Relaxed surfaces of NiAlAu2 (P4mm)

Miller indices refer to the conventional cell with roughly a = 2.9 Å, c = 6.9 Å. A slab's termination, or an adsorbate's site, needn't be the most stable one. Unless it was free, the lattice is the bulk crystal's, which may come from another functional.

A (001) slab with F added as an adsorbate (8 Al, 16 Au, 1 F and 8 Ni atoms), relaxed in r2SCAN with the first 20 atoms held:
33
Lattice="5.987 0 0 0 5.987 0 0 0 25.3047" pbc="T T F"
Au 0 0 5.822
Au 2.993 0 5.822
Au 0 2.993 5.822
Au 2.993 2.993 5.822
Al 1.497 1.497 7.459
Al 4.49 1.497 7.459
Al 1.497 4.49 7.459
Al 4.49 4.49 7.459
Ni 0 0 8.723
Ni 2.993 0 8.723
Ni 0 2.993 8.723
Ni 2.993 2.993 8.723
Au 1.497 1.497 10.377
Au 4.49 1.497 10.377
Au 1.497 4.49 10.377
Au 4.49 4.49 10.377
Au 0 0 12.428
Au 2.993 0 12.428
Au 0 2.993 12.428
Au 2.993 2.993 12.428
Al 1.497 1.537 14.082
Al 4.49 1.461 14.097
Al 1.497 4.45 14.082
Al 4.49 4.526 14.097
Ni 0.104 0 15.254
Ni 2.889 0 15.254
Ni 3.026 2.993 15.265
Ni 5.954 2.993 15.265
Au 4.49 1.456 16.834
Au 4.49 4.531 16.834
Au 1.496 1.469 16.917
Au 1.496 4.518 16.917
F 1.494 2.993 18.52

A (001) slab with F added as an adsorbate (8 Al, 16 Au, 1 F and 8 Ni atoms), relaxed in r2SCAN with the first 20 atoms held:
33
Lattice="5.987 0 0 0 5.987 0 0 0 25.3047" pbc="T T F"
Au 0 0 5.822
Au 2.993 0 5.822
Au 0 2.993 5.822
Au 2.993 2.993 5.822
Al 1.497 1.497 7.459
Al 4.49 1.497 7.459
Al 1.497 4.49 7.459
Al 4.49 4.49 7.459
Ni 0 0 8.723
Ni 2.993 0 8.723
Ni 0 2.993 8.723
Ni 2.993 2.993 8.723
Au 1.497 1.497 10.377
Au 4.49 1.497 10.377
Au 1.497 4.49 10.377
Au 4.49 4.49 10.377
Au 0 0 12.428
Au 2.993 0 12.428
Au 0 2.993 12.428
Au 2.993 2.993 12.428
Al 1.491 1.491 14.091
Al 4.492 1.513 14.089
Al 1.513 4.492 14.089
Al 4.473 4.473 14.083
Ni 5.97 5.97 15.233
Ni 3.009 0.011 15.255
Ni 0.011 3.009 15.255
Ni 2.962 2.962 15.292
Au 1.532 1.532 16.877
Au 4.493 1.498 16.878
Au 1.498 4.493 16.878
Au 4.467 4.467 16.861
F 0.301 0.301 18.305

A (001) slab with F added as an adsorbate (8 Al, 16 Au, 1 F and 8 Ni atoms), relaxed in r2SCAN with the first 20 atoms held:
33
Lattice="5.987 0 0 0 5.987 0 0 0 25.3047" pbc="T T F"
Au 1.497 1.497 5.892
Au 4.49 1.497 5.892
Au 1.497 4.49 5.892
Au 4.49 4.49 5.892
Ni 0 0 7.501
Ni 2.993 0 7.501
Ni 0 2.993 7.501
Ni 2.993 2.993 7.501
Al 1.497 1.497 8.703
Al 4.49 1.497 8.703
Al 1.497 4.49 8.703
Al 4.49 4.49 8.703
Au 0 0 10.377
Au 2.993 0 10.377
Au 0 2.993 10.377
Au 2.993 2.993 10.377
Au 1.497 1.497 12.428
Au 4.49 1.497 12.428
Au 1.497 4.49 12.428
Au 4.49 4.49 12.428
Ni 2.993 0.049 14.028
Ni 2.993 2.945 14.028
Ni 0 3.009 14.092
Ni 0 5.971 14.092
Al 1.467 1.497 15.345
Al 4.52 1.497 15.345
Al 1.539 4.49 15.279
Al 4.448 4.49 15.279
Au 0 0.014 16.93
Au 2.993 0.005 16.934
Au 0 2.979 16.93
Au 2.993 2.988 16.934
F 0 4.49 18.58

A (001) slab (8 Al, 16 Au and 8 Ni atoms), relaxed in r2SCAN with the first 20 atoms held:
32
Lattice="5.987 0 0 0 5.987 0 0 0 25.3047" pbc="T T F"
Au 0 0 5.822
Au 2.993 0 5.822
Au 0 2.993 5.822
Au 2.993 2.993 5.822
Al 1.497 1.497 7.459
Al 4.49 1.497 7.459
Al 1.497 4.49 7.459
Al 4.49 4.49 7.459
Ni 0 0 8.723
Ni 2.993 0 8.723
Ni 0 2.993 8.723
Ni 2.993 2.993 8.723
Au 1.497 1.497 10.377
Au 4.49 1.497 10.377
Au 1.497 4.49 10.377
Au 4.49 4.49 10.377
Au 0 0 12.428
Au 2.993 0 12.428
Au 0 2.993 12.428
Au 2.993 2.993 12.428
Al 1.497 1.499 14.079
Al 4.49 1.495 14.084
Al 1.497 4.488 14.079
Al 4.49 4.492 14.084
Ni 0.007 0 15.281
Ni 2.987 0 15.281
Ni 0.001 2.993 15.281
Ni 2.992 2.993 15.281
Au 1.497 1.499 16.894
Au 4.49 1.495 16.888
Au 1.497 4.488 16.894
Au 4.49 4.492 16.888
